Relaxed surfaces of ZrO2 (P21/m)

Miller indices refer to the conventional cell with roughly a = 10.4 Å, b = 3.5 Å, c = 27.9 Å, beta = 101.7°. A slab's termination, or an adsorbate's site, needn't be the most stable one. Unless it was free, the lattice is the bulk crystal's, which may come from another functional.

A (11-3) slab (208 O and 104 Zr atoms), relaxed in r2SCAN with the first 183 atoms held:
312
Lattice="10.9527 0 0 2.7619 28.6344 0 0 0 30.959" pbc="T T F"
O 1.423 2.29 11.83
O 2.858 16.579 11.857
O 5.927 26.394 11.889
O 4.76 12.088 11.959
O 10.388 24.84 12.001
Zr 1.62 7.812 12.147
O 9.166 10.466 12.073
Zr 2.793 22.117 12.079
Zr 9.201 23.022 12.132
O 11.333 6.064 12.24
Zr 7.943 8.685 12.18
O 12.554 20.327 12.2
O 6.012 18.759 12.299
O 7.904 14.237 12.407
O 9.305 28.546 12.416
O 1.351 12.678 12.499
Zr 5.925 24.326 12.505
O 13.522 26.934 12.461
Zr 4.683 10.017 12.551
Zr 11.14 10.858 12.639
O 4.761 22.506 12.645
Zr 12.381 25.167 12.593
O 7.76 6.638 12.727
O 3.543 8.249 12.683
O 9.161 20.947 12.737
O 11.052 16.425 12.844
O 2.97 0.485 12.904
O 4.511 14.857 12.943
Zr 7.864 12.162 13.012
Zr 9.122 26.498 12.964
Zr 4.492 27.371 12.996
O 6.676 10.344 13.143
Zr 3.319 13.067 13.065
O 7.899 24.718 13.071
O 12.305 23.096 13.184
O 1.927 4.259 13.313
O 11.137 8.79 13.255
O 3.254 18.604 13.286
Zr 9.407 0.04 13.37
Zr 10.999 14.35 13.445
O 7.658 17.026 13.386
Zr 4.908 0.844 13.468
Zr 6.481 15.225 13.516
O 11.086 26.854 13.538
O 9.821 12.547 13.575
O 4.495 25.285 13.62
O 4.845 6.191 13.748
O 3.265 11.007 13.66
O 6.411 20.784 13.729
O 9.463 5.107 13.774
O 10.803 19.21 13.823
O 0.427 0.469 13.925
Zr 1.781 2.21 13.874
Zr 3.207 16.536 13.887
O 2.017 14.74 14.011
Zr 9.625 17.409 13.953
O 7.637 27.496 14.048
O 6.435 13.141 14.121
O 8.342 8.623 14.233
O 9.544 22.978 14.16
Zr 6.353 18.71 14.328
O 3.009 21.38 14.27
Zr 11.435 5.275 14.407
O 1.837 7.016 14.356
Zr 12.772 19.584 14.394
O 8.372 1.294 14.533
O 3.754 2.378 14.507
O 5.176 16.909 14.457
O 9.568 15.335 14.551
O 12.714 25.113 14.62
O 4.892 9.266 14.743
O 11.484 10.834 14.661
O 6.157 23.572 14.706
Zr 8.309 6.64 14.813
Zr 9.498 20.895 14.765
Zr 4.98 21.769 14.836
Zr 3.809 7.445 14.911
O 8.321 19.093 14.895
O 0.337 3.226 14.967
O 1.772 17.515 14.994
O 4.841 27.33 15.026
O 3.674 13.024 15.096
O 9.302 25.775 15.138
O 8.08 11.402 15.21
Zr 12.659 23.053 15.216
Zr 11.486 8.748 15.284
Zr 6.857 9.621 15.317
O 11.467 21.263 15.337
Zr 8.115 23.957 15.269
O 10.247 7 15.377
O 4.926 19.694 15.436
O 6.818 15.172 15.544
O 5.457 0.847 15.553
O 11.217 13.614 15.636
Zr 4.839 25.261 15.642
O 12.436 27.87 15.598
Zr 3.597 10.953 15.687
Zr 11.295 26.102 15.73
O 2.457 9.185 15.82
Zr 10.053 11.794 15.776
O 3.675 23.441 15.782
O 6.674 7.573 15.864
O 8.074 21.883 15.874
O 1.884 1.421 16.041
O 9.966 17.361 15.981
Zr 6.778 13.098 16.149
O 3.425 15.792 16.08
Zr 8.036 27.434 16.101
Zr 3.406 28.307 16.133
Zr 2.233 14.002 16.202
O 6.812 25.653 16.208
O 5.59 11.28 16.28
O 11.219 24.031 16.321
O 10.051 9.725 16.392
O 2.168 19.54 16.423
Zr 8.321 0.976 16.507
O 0.841 5.195 16.45
O 6.571 17.962 16.523
Zr 3.822 1.78 16.605
Zr 9.913 15.286 16.582
O 8.735 13.483 16.712
Zr 5.394 16.16 16.653
O 10 27.789 16.675
O 2.179 11.942 16.797
O 3.409 26.22 16.757
O 8.377 6.042 16.911
O 3.759 7.126 16.885
O 5.325 21.72 16.866
Zr 0.695 3.146 17.011
Zr 2.121 17.471 17.024
O 9.717 20.146 16.96
O 10.294 1.404 17.062
O 11.884 15.675 17.148
Zr 8.539 18.345 17.09
O 6.551 28.432 17.185
O 5.349 14.077 17.258
O 8.457 23.914 17.297
O 7.255 9.559 17.37
O 12.875 22.315 17.407
Zr 10.349 6.21 17.544
O 11.703 7.952 17.493
Zr 5.267 19.646 17.465
Zr 11.686 20.519 17.531
O 2.668 3.314 17.644
O 4.09 17.845 17.594
O 7.286 2.23 17.67
O 8.482 16.271 17.688
O 10.397 11.77 17.798
O 5.071 24.508 17.843
O 11.627 26.048 17.757
Zr 7.223 7.576 17.95
O 3.806 10.201 17.88
Zr 8.412 21.83 17.902
Zr 2.723 8.38 18.048
O 7.235 20.028 18.032
Zr 3.894 22.705 17.973
O 10.204 4.161 18.104
O 11.639 18.451 18.131
O 2.588 13.959 18.233
O 3.755 28.265 18.163
O 6.994 12.337 18.347
O 8.216 26.711 18.275
Zr 10.4 9.684 18.421
Zr 11.573 23.988 18.353
Zr 7.029 24.893 18.406
O 9.161 7.935 18.514
Zr 5.77 10.557 18.454
O 10.381 22.198 18.474
O 3.84 20.63 18.573
O 8.588 0.171 18.735
O 4.371 1.783 18.69
O 5.732 16.108 18.681
Zr 2.511 11.888 18.824
O 10.131 14.549 18.773
Zr 3.753 26.197 18.779
Zr 8.967 12.729 18.913
O 2.589 24.377 18.919
Zr 10.209 27.038 18.867
O 5.587 8.509 19.001
O 1.371 10.121 18.957
O 6.988 22.818 19.011
O 8.88 18.296 19.118
O 0.798 2.357 19.178
O 1.311 3.403 7.507
O 10.154 6.557 7.848
O 4.998 4.567 8.023
Zr 3.246 3.462 8.211
Zr 11.2 4.893 8.257
O 2.087 5.658 8.26
O 2.51 9.054 8.265
O 7.12 7.654 8.353
O 5.662 11.027 8.677
O 3.505 1.635 8.806
O 10.153 9.636 8.901
Zr 6.248 5.754 9.045
Zr 9.05 7.752 9.008
Zr 2.764 7.299 9.091
O 8.759 13.114 9.123
O 4.784 7.317 9.382
Zr 5.877 9.213 9.406
O 2.402 11.857 9.365
Zr 1.206 10.028 9.484
O 11.93 15.299 9.568
O 8.267 5.739 9.799
O 5.579 13.968 9.799
Zr 8.972 11.302 9.904
Zr 4.425 12.119 9.919
O 4.14 17.462 9.971
O 1.157 7.913 10.109
O 7.763 9.514 10.06
O 2.964 3.672 10.168
O 10.835 4.587 10.188
O 8.728 16.138 10.233
Zr 12.146 13.488 10.347
O 10.909 11.689 10.409
Zr 7.592 14.253 10.361
O 7.283 19.651 10.415
O 4.331 10.028 10.532
O 11.875 18.302 10.649
Zr 3.164 1.627 10.829
O 5.769 5.237 10.825
Zr 4.36 15.655 10.764
Zr 10.737 16.431 10.791
O 3.128 13.871 10.873
O 10.425 21.851 10.879
O 7.474 12.183 11.019
O 2.864 6.223 11.149
O 9.433 7.667 11.056
O 4.071 20.463 11.101
Zr 7.503 17.828 11.196
Zr 2.93 18.585 11.209
O 6.283 16.033 11.306
O 2.656 23.939 11.325
Zr 1.563 4.406 11.391
O 10.616 14.368 11.446
O 1.602 9.903 11.475
O 5.992 8.334 11.563
Zr 10.627 20.023 11.628
O 7.185 22.704 11.554
O 4.717 2.038 11.734
Zr 9.291 5.728 11.661
O 9.417 18.217 11.742
Zr 6.075 20.77 11.657
O 9.481 0.943 11.803
Zr 4.825 6.594 11.879
Zr 10.541 0.603 19.246
O 2.327 16.675 19.229
Zr 6.939 28.311 19.196
Zr 5.667 14.091 19.335
Zr 12.059 14.877 19.345
O 4.567 12.19 19.419
O 5.714 26.56 19.366
O 12.062 20.514 19.525
O 10.158 24.972 19.504
Zr 7.272 1.801 19.553
O 2.723 7.489 19.618
Zr 2.785 2.696 19.657
O 9.138 10.907 19.669
O 5.471 18.839 19.668
O 6.115 0.02 19.82
O 10.408 5.897 19.765
Zr 8.805 16.286 19.769
Zr 4.244 17.049 19.784
O 7.674 14.402 19.885
O 13.302 27.174 19.941
O 4.277 22.689 19.967
Zr 10.613 4.075 20.123
O 1.295 13.069 20.098
O 8.615 21.021 20.1
Zr 11.958 18.46 20.193
Zr 7.386 19.231 20.218
O 2.739 0.703 20.343
O 9.157 2.364 20.291
O 10.814 16.584 20.325
O 7.404 24.86 20.405
O 4.466 15.233 20.572
Zr 4.154 20.638 20.629
Zr 10.542 21.409 20.637
O 11.78 23.195 20.573
O 3.011 18.747 20.747
O 6.3 3.082 20.783
O 1.688 4.138 20.773
O 10.591 26.97 20.885
O 7.609 17.421 21.011
O 3.977 25.359 20.97
Zr 7.313 22.793 21.057
Zr 2.769 23.597 21.08
O 10.927 0.614 21.249
O 6.167 20.916 21.179
O 10.768 19.597 21.418
O 7.117 27.485 21.411
Zr 10.52 24.906 21.521
Zr 5.877 25.711 21.516
O 9.325 23.058 21.621
O 7.489 0.894 21.791
O 3.491 2.663 21.798
O 2.989 21.776 21.862
Zr 2.63 27.208 21.962
Zr 9.064 27.748 21.988
O 12.507 25.258 22.082
Zr 3.124 0.518 22.335
O 10.751 3.27 22.346
O 6.117 23.906 22.297
Zr 9.422 1.549 22.396
O 4.68 27.406 22.499
Zr 6.308 2.374 22.575
Zr 1.74 3.397 22.66
O 9.285 25.975 22.777
O 5.117 0.717 23.041
O 12.424 28.34 23.171
O 7.995 2.755 23.413
O 1.855 1.636 23.47

A (011) slab (208 O and 104 Zr atoms), relaxed in r2SCAN with the first 140 atoms held:
312
Lattice="10.3955 0 0 5.1986 27.6559 0 0 0 29.7861" pbc="T T F"
Zr 10.168 23.329 11.769
Zr 4.912 10.606 11.908
O 6.989 10.815 11.934
O 12.047 10.792 11.931
O 11.474 25.017 11.981
Zr 13.516 25.199 12.004
O 6.771 25.324 12.02
Zr 8.242 12.558 12.153
O 4.968 12.749 12.177
O 10.317 12.752 12.178
O 9.845 27.038 12.235
Zr 11.557 14.501 12.398
O 3.235 14.704 12.423
O 8.291 14.695 12.422
O 2.722 1.508 12.503
Zr 4.8 1.489 12.5
Zr 4.475 16.454 12.643
O 6.226 3.159 12.71
O 0.927 3.261 12.723
Zr 8.305 3.409 12.742
O 6.55 16.641 12.667
O 11.618 16.642 12.667
Zr 7.806 18.378 12.885
O 4.523 18.606 12.914
O 9.88 18.587 12.911
O 4.486 5.158 12.961
O 9.446 5.188 12.965
Zr 1.12 5.363 12.987
Zr 11.106 20.357 13.134
O 2.409 7.087 13.204
O 7.731 7.151 13.212
Zr 4.488 7.299 13.23
O 7.863 20.505 13.152
O 13.185 20.569 13.16
Zr 14.474 22.293 13.377
O 6.148 22.468 13.399
O 11.108 22.498 13.403
O 11.071 9.05 13.45
O 5.714 9.069 13.453
Zr 7.788 9.278 13.479
Zr 7.289 24.247 13.623
O 14.667 24.395 13.641
O 3.976 11.014 13.697
O 9.044 11.015 13.697
Zr 11.119 11.202 13.721
O 9.368 24.497 13.654
O 7.303 12.96 13.942
O 12.359 12.952 13.941
O 12.872 26.147 13.861
Zr 10.794 26.167 13.864
Zr 4.037 13.155 13.966
O 5.749 0.618 14.129
O 5.277 14.904 14.186
O 10.626 14.907 14.187
Zr 7.352 15.098 14.211
O 8.823 2.331 14.344
Zr 2.078 2.457 14.36
O 4.12 2.639 14.383
O 8.605 16.84 14.43
O 3.547 16.864 14.433
Zr 10.682 17.05 14.456
Zr 5.426 4.327 14.595
O 2.112 4.507 14.618
O 7.452 4.591 14.628
O 6.86 18.78 14.673
O 11.923 18.802 14.676
Zr 3.59 19.008 14.702
Zr 8.653 6.309 14.844
O 5.423 6.488 14.867
O 10.753 6.452 14.862
O 10.171 20.738 14.92
O 4.841 20.774 14.924
Zr 6.941 20.917 14.942
Zr 1.609 8.218 15.084
O 3.671 8.424 15.11
O 8.734 8.446 15.113
O 8.142 22.635 15.158
O 13.482 22.719 15.169
Zr 10.168 22.898 15.191
Zr 4.912 10.176 15.33
O 6.989 10.385 15.356
O 12.047 10.362 15.354
O 11.474 24.587 15.403
Zr 13.516 24.769 15.426
O 6.771 24.894 15.442
Zr 8.242 12.128 15.575
O 4.968 12.319 15.599
O 10.317 12.322 15.6
O 9.845 26.607 15.657
Zr 11.557 14.071 15.82
O 3.235 14.274 15.845
O 8.291 14.265 15.844
O 2.722 1.078 15.925
Zr 4.8 1.059 15.922
O 6.226 2.729 16.132
O 0.927 2.831 16.145
Zr 4.475 16.024 16.065
O 6.55 16.211 16.089
O 11.618 16.212 16.089
Zr 8.305 2.979 16.164
Zr 7.806 17.948 16.307
O 4.523 18.176 16.336
O 9.88 18.157 16.333
O 4.486 4.727 16.383
O 9.446 4.758 16.387
Zr 1.12 4.933 16.409
O 2.409 6.657 16.626
O 7.731 6.721 16.634
Zr 11.106 19.927 16.556
O 7.863 20.075 16.574
O 13.185 20.139 16.582
Zr 4.488 6.869 16.652
Zr 14.474 21.862 16.799
O 6.148 22.037 16.821
O 11.108 22.068 16.825
O 5.714 8.639 16.875
O 11.071 8.619 16.873
Zr 7.788 8.848 16.901
Zr 7.289 23.817 17.045
O 3.976 10.583 17.119
O 9.044 10.584 17.12
Zr 11.119 10.772 17.143
O 14.667 23.965 17.063
O 9.368 24.066 17.076
Zr 10.794 25.737 17.286
O 12.872 25.717 17.284
O 7.303 12.53 17.364
O 12.359 12.522 17.363
Zr 4.037 12.725 17.389
O 5.749 0.188 17.551
O 5.277 14.474 17.608
O 10.626 14.477 17.609
Zr 7.352 14.668 17.633
O 8.823 1.901 17.766
Zr 2.078 2.027 17.782
O 4.12 2.209 17.805
O 3.547 16.434 17.855
O 8.605 16.41 17.852
Zr 10.682 16.62 17.878
Zr 5.426 3.897 18.017
O 4.688 3.216 7.423
O 7.711 5.28 7.686
O 1.699 4.831 7.834
O 5.445 6.958 7.766
O 9.554 2.827 7.867
Zr 5.687 4.885 7.889
Zr 1.111 3.008 8.055
O 10.798 7.362 8.053
O 8.567 9.038 8.079
Zr 8.714 7.045 8.152
O 3.737 9.29 8.169
O 11.906 10.982 8.342
Zr 12.082 9.007 8.393
O 6.987 11.312 8.483
Zr 4.935 10.975 8.61
O 4.77 12.957 8.579
O 4.959 0.035 8.7
O 10.324 13.246 8.724
O 8.111 14.914 8.827
Zr 8.277 12.939 8.859
O 3.233 15.214 8.994
Zr 4.757 1.94 9.055
Zr 11.58 14.888 9.11
O 11.417 16.862 9.064
O 2.531 1.977 9.15
O 6.538 17.148 9.219
O 6.451 3.492 9.314
O 4.303 18.833 9.324
Zr 8.548 3.747 9.383
Zr 4.488 16.858 9.36
O 4.574 5.397 9.492
Zr 1.203 5.831 9.53
Zr 4.675 7.591 9.465
O 9.888 19.102 9.497
O 7.687 20.706 9.542
O 9.507 5.676 9.575
Zr 7.852 18.747 9.581
O 2.548 7.471 9.671
O 10.976 3.637 9.838
O 7.656 7.467 9.796
Zr 7.832 9.659 9.842
O 13.139 21.116 9.764
O 5.747 9.467 9.917
Zr 11.092 20.818 9.877
O 10.84 22.761 9.896
O 6.178 22.842 9.989
O 11.114 9.4 10.08
Zr 11.188 11.585 10.137
Zr 14.506 22.703 10.149
O 9.09 11.424 10.179
O 3.933 11.379 10.288
O 14.632 24.639 10.278
O 9.227 25.043 10.282
O 12.394 13.376 10.442
Zr 4.091 13.562 10.382
Zr 7.364 24.499 10.424
O 7.267 13.343 10.537
Zr 10.868 26.724 10.451
Zr 7.403 15.504 10.633
O 5.307 15.344 10.694
O 12.804 26.648 10.714
O 5.756 1.122 10.768
O 10.586 15.295 10.786
O 4.165 3.058 10.931
O 8.642 17.266 10.933
Zr 10.742 17.473 10.873
O 8.754 2.637 10.991
O 3.484 17.255 11.042
Zr 2.137 2.91 11.072
Zr 14.005 19.425 11.134
Zr 5.48 4.752 11.222
O 2.199 4.981 11.209
O 7.517 5.007 11.227
O 11.929 19.262 11.205
O 5.349 6.89 11.35
O 6.822 19.148 11.262
Zr 6.966 21.27 11.345
Zr 8.692 6.753 11.463
O 10.799 6.889 11.452
O 4.863 21.172 11.472
O 8.686 8.866 11.607
O 10.072 21.132 11.571
Zr 1.68 8.652 11.748
O 8.11 23.068 11.713
O 3.682 8.883 11.774
O 13.417 23.07 11.81
O 2.177 4.156 17.976
O 11.912 18.343 18.012
Zr 3.518 18.574 18.038
O 7.484 4.157 18.073
O 5.522 6.094 18.215
O 6.908 18.36 18.179
O 10.731 6.054 18.314
O 4.795 20.337 18.334
Zr 6.902 20.473 18.323
Zr 8.628 5.956 18.441
O 10.245 20.336 18.436
O 8.772 8.078 18.524
O 3.665 7.964 18.581
O 8.077 22.219 18.559
O 13.395 22.245 18.577
Zr 10.114 22.473 18.564
Zr 1.589 7.801 18.653
O 12.11 9.971 18.744
Zr 13.457 24.316 18.714
O 6.84 24.589 18.795
Zr 4.852 9.753 18.913
O 6.952 9.96 18.853
O 11.429 24.167 18.855
O 5.008 11.931 19
O 9.838 26.103 19.018
O 2.79 0.578 19.072
O 10.287 11.882 19.092
Zr 8.191 11.722 19.153
O 8.327 13.882 19.249
Zr 4.726 0.502 19.335
O 3.2 13.85 19.344
Zr 8.23 2.726 19.362
Zr 11.503 13.664 19.404
O 6.367 2.183 19.504
O 0.962 2.587 19.508
O 11.661 15.847 19.498
Zr 1.088 4.523 19.637
Zr 4.406 15.64 19.649
O 6.504 15.802 19.607
O 4.48 17.825 19.706
O 9.416 4.384 19.797
O 4.754 4.465 19.89
Zr 4.502 6.408 19.909
Zr 7.762 17.567 19.945
O 9.847 17.759 19.869
O 4.618 23.589 19.948
O 2.455 6.11 20.022
O 7.938 19.759 19.99
O 13.046 19.755 20.115
O 7.907 6.519 20.244
Zr 7.742 8.478 20.205
O 6.087 21.55 20.211
O 5.706 8.124 20.289
Zr 10.919 19.634 20.321
Zr 14.391 21.394 20.256
O 11.02 21.829 20.294
Zr 11.106 10.368 20.426
Zr 7.046 23.479 20.403
O 11.291 8.393 20.462
O 9.143 23.734 20.472
O 9.056 10.078 20.567
O 13.063 25.249 20.636
O 4.177 10.363 20.722
Zr 4.014 12.338 20.676
Zr 10.837 25.285 20.731
O 12.361 12.012 20.792
Zr 7.317 14.286 20.927
O 7.483 12.312 20.959
O 5.27 13.979 21.063
O 10.635 27.191 21.087
O 10.824 14.269 21.207
Zr 10.659 16.251 21.177
O 8.607 15.913 21.303
O 3.688 16.244 21.444
Zr 3.512 18.219 21.393
O 11.857 17.935 21.617
Zr 6.88 20.18 21.634
O 7.027 18.188 21.707
O 4.796 19.863 21.734
Zr 14.483 24.218 21.731
Zr 9.907 22.34 21.897
O 6.041 24.399 21.919
O 10.149 20.268 22.02
O 13.895 22.394 21.952
O 7.883 21.946 22.1
O 10.906 24.01 22.363

A (10-2) slab (104 O and 52 Zr atoms), relaxed in r2SCAN:
156
Lattice="3.449 0 0 0 31.5615 0 0 0 36.9513" pbc="T T F"
O 2.587 6.573 7.67
O 0.862 9.143 8.477
Zr 0.862 7.03 8.563
O 2.587 14.969 8.83
Zr 2.587 9.737 9.709
Zr 0.862 15.403 9.739
O 0.862 17.512 9.707
O 2.587 2.971 9.791
O 2.587 7.721 10.025
O 0.862 5.647 10.208
O 2.587 23.278 10.271
O 2.587 11.721 10.437
Zr 0.862 3.534 10.63
O 0.862 9.91 10.916
Zr 2.587 18.067 10.96
O 2.587 16.047 11.229
Zr 0.862 23.671 11.197
O 0.862 25.813 11.178
O 0.862 13.998 11.351
Zr 2.587 6.488 11.656
Zr 0.862 11.853 11.681
O 2.587 20.025 11.749
O 2.587 4.425 11.97
O 0.862 18.198 12.168
O 0.862 2.486 12.432
Zr 2.587 26.34 12.377
O 2.587 8.424 12.65
O 0.862 6.615 12.741
O 2.587 24.314 12.693
Zr 2.587 14.736 12.801
O 0.862 22.263 12.753
O 2.587 12.594 12.973
Zr 0.862 20.113 13.001
O 2.587 28.254 13.112
O 0.862 10.714 13.479
Zr 2.587 3.218 13.588
Zr 0.862 8.561 13.722
O 0.862 26.394 13.683
O 0.862 14.808 13.903
O 2.587 16.625 13.873
O 2.587 20.82 14.309
Zr 2.587 22.983 14.254
O 2.587 5.079 14.548
Zr 0.862 28.203 14.521
O 0.862 18.903 14.744
Zr 2.587 11.466 14.783
O 0.862 3.217 14.869
Zr 0.862 16.739 14.95
O 2.587 9.346 15.085
O 0.862 23.028 15.329
O 0.862 7.361 15.43
O 2.587 24.84 15.415
O 2.587 28.891 15.597
Zr 0.862 5.216 15.692
O 2.587 13.35 15.776
O 0.862 11.534 15.94
Zr 2.587 19.635 16.068
O 2.587 17.515 16.318
O 0.862 27.092 16.267
O 2.587 1.432 16.519
Zr 0.862 24.961 16.482
O 0.862 15.545 16.661
Zr 2.587 8.146 16.784
Zr 0.862 13.409 16.934
O 2.587 5.992 17.009
O 2.587 21.531 17.062
O 0.862 19.708 17.211
Zr 0.862 1.937 17.399
O 0.862 4.065 17.405
Zr 2.587 27.934 17.491
O 2.587 10.031 17.812
O 0.862 8.214 17.904
O 2.587 25.783 17.916
Zr 2.587 16.321 18.019
O 0.862 23.714 18.082
Zr 0.862 21.605 18.199
O 2.587 14.178 18.266
O 2.587 29.897 18.293
O 0.862 12.247 18.686
O 0.862 28.09 18.658
Zr 2.587 4.82 18.752
O 2.587 2.712 18.87
Zr 0.862 10.104 18.932
O 0.862 0.642 19.035
O 2.587 18.212 19.047
O 0.862 16.394 19.139
O 2.587 22.361 19.547
Zr 0.862 30.053 19.46
Zr 2.587 24.488 19.552
O 2.587 6.717 19.74
O 0.862 4.895 19.889
O 0.862 20.433 19.943
Zr 2.587 13.016 20.017
Zr 0.862 18.279 20.167
O 2.587 10.88 20.29
O 0.862 24.993 20.433
Zr 2.587 1.464 20.469
O 0.862 8.911 20.633
O 2.587 30.895 20.684
Zr 0.862 6.79 20.883
O 2.587 14.891 21.011
O 0.862 13.075 21.176
Zr 2.587 21.209 21.26
O 0.862 29.096 21.355
O 0.862 1.586 21.536
O 2.587 19.064 21.521
O 2.587 3.398 21.622
O 0.862 17.079 21.867
Zr 2.587 9.686 22.001
O 2.587 23.208 22.082
O 2.587 7.522 22.207
Zr 0.862 14.959 22.168
O 0.862 21.346 22.403
Zr 2.587 29.784 22.431
O 0.862 5.606 22.642
Zr 0.862 3.443 22.697
O 2.587 11.617 23.048
O 0.862 9.801 23.079
Zr 2.587 17.864 23.229
O 2.587 0.031 23.269
Zr 0.862 23.207 23.364
O 2.587 15.711 23.472
O 0.862 29.733 23.839
Zr 2.587 6.312 23.951
O 0.862 13.832 23.978
O 2.587 4.163 24.198
Zr 0.862 11.689 24.15
O 2.587 19.81 24.21
O 0.862 2.112 24.258
O 0.862 18.001 24.302
O 2.587 23.94 24.519
Zr 0.862 0.085 24.575
O 2.587 8.227 24.783
O 0.862 22 24.981
O 0.862 6.4 25.202
Zr 2.587 14.572 25.271
Zr 0.862 19.937 25.295
O 2.587 12.428 25.601
O 0.862 10.379 25.723
O 2.587 0.613 25.773
Zr 2.587 2.754 25.754
Zr 0.862 8.358 25.991
O 2.587 16.515 26.036
Zr 2.587 22.892 26.321
O 0.862 14.704 26.514
O 0.862 3.148 26.68
O 2.587 20.778 26.743
O 0.862 18.704 26.927
O 2.587 8.914 27.244
Zr 2.587 11.022 27.212
Zr 0.862 16.689 27.242
O 0.862 23.454 27.16
O 0.862 11.456 28.121
Zr 2.587 19.395 28.389
O 2.587 17.282 28.475
O 0.862 19.853 29.281
